Relaxed structures: In0.1875Ga0.8125As0.5625P0.4375/In0.125Al0.8125Ga0.0625P on GaAs(001)

Each layer is strained to the substrate's lattice, and an alloy is one quasirandom cell.

A superlattice of the two layers (Al19As13Ga21In8P35), relaxed in r2SCAN:
96
Lattice="7.9917 0 0 0 7.9917 0 0 0 32.9769" pbc="T T T"
Ga 0.031 3.967 0.73
Ga 3.97 3.982 0.732
In 0.068 0.03 0.754
Ga 3.931 0.011 0.761
As 5.981 3.985 2.113
As 5.903 0.001 2.19
As 2.019 3.969 2.178
P 2.098 0.009 2.255
Ga 5.969 5.97 3.546
Ga 2.077 1.965 3.587
Ga 5.926 2.01 3.568
Ga 2.039 6.009 3.564
P 7.981 5.929 4.815
As 7.99 2.056 4.893
P 4.023 5.996 4.917
P 4.007 1.979 4.977
Ga 4.012 4.012 6.226
Ga 7.972 4.07 6.262
Ga 4.022 7.956 6.316
In 7.965 7.915 6.372
As 2.021 4.102 7.607
As 5.963 4.015 7.701
P 2.114 7.876 7.708
P 5.878 7.976 7.805
In 2.028 1.983 9.089
Ga 5.941 1.975 9.108
Ga 2.089 6.005 9.127
Ga 5.907 6.019 9.148
As 0.007 5.938 10.447
As 7.894 2.063 10.547
P 3.992 6.006 10.563
As 4.072 1.98 10.666
Ga 4.009 4.071 11.929
Ga 7.967 4.03 11.965
Ga 3.979 7.91 12.019
In 0.025 7.965 12.059
As 2.021 4.023 13.335
As 5.96 4.042 13.39
P 2.113 7.958 13.474
As 5.889 7.95 13.529
Ga 2.092 1.989 14.719
Ga 5.9 2.038 14.806
Ga 2.04 5.993 14.825
Ga 5.958 5.954 14.915
As 0.033 2.096 16.04
P 0.025 5.902 16.127
P 3.958 2.017 16.191
P 3.974 5.978 16.254
Al 3.969 0.022 17.534
Al 0.038 4.012 17.543
In 0.029 7.987 17.545
Al 3.963 3.978 17.554
P 5.999 3.898 18.804
P 5.892 0.103 18.892
P 1.999 3.998 18.93
P 2.103 0.003 19.001
Al 2.012 2.012 20.283
Al 5.982 2.018 20.261
Al 2.019 5.985 20.286
In 5.974 5.977 20.262
P 4.002 2.014 21.615
P 7.988 2 21.591
P 0.092 5.997 21.669
P 3.902 5.988 21.706
Al 0.013 0.016 22.949
Al 0.015 3.986 22.947
Al 3.984 0.02 22.96
Al 3.984 3.985 22.958
P 5.986 3.998 24.244
P 1.994 0.013 24.288
P 5.998 0.004 24.262
P 2.007 3.987 24.27
Al 2.009 2.011 25.584
Al 5.981 2.011 25.579
Al 2.011 5.983 25.586
Ga 5.984 5.986 25.582
P 0.007 2.095 26.844
P 3.986 1.99 26.914
P 0.001 5.903 26.874
P 3.998 6.003 26.94
Al 3.99 3.983 28.234
In 0.018 0.017 28.281
Al 3.983 0.016 28.274
Al 0.01 3.981 28.265
P 5.977 3.899 29.537
P 2.022 3.997 29.596
P 5.894 0.1 29.653
P 2.102 7.99 29.729
Al 2.032 2.035 30.978
Al 5.957 2.03 31.001
Al 2.031 5.955 30.985
In 5.963 5.965 31.009
P 0.011 2.092 32.247
P 3.979 2.007 32.366
P 0.112 5.899 32.352
P 3.884 5.987 32.447
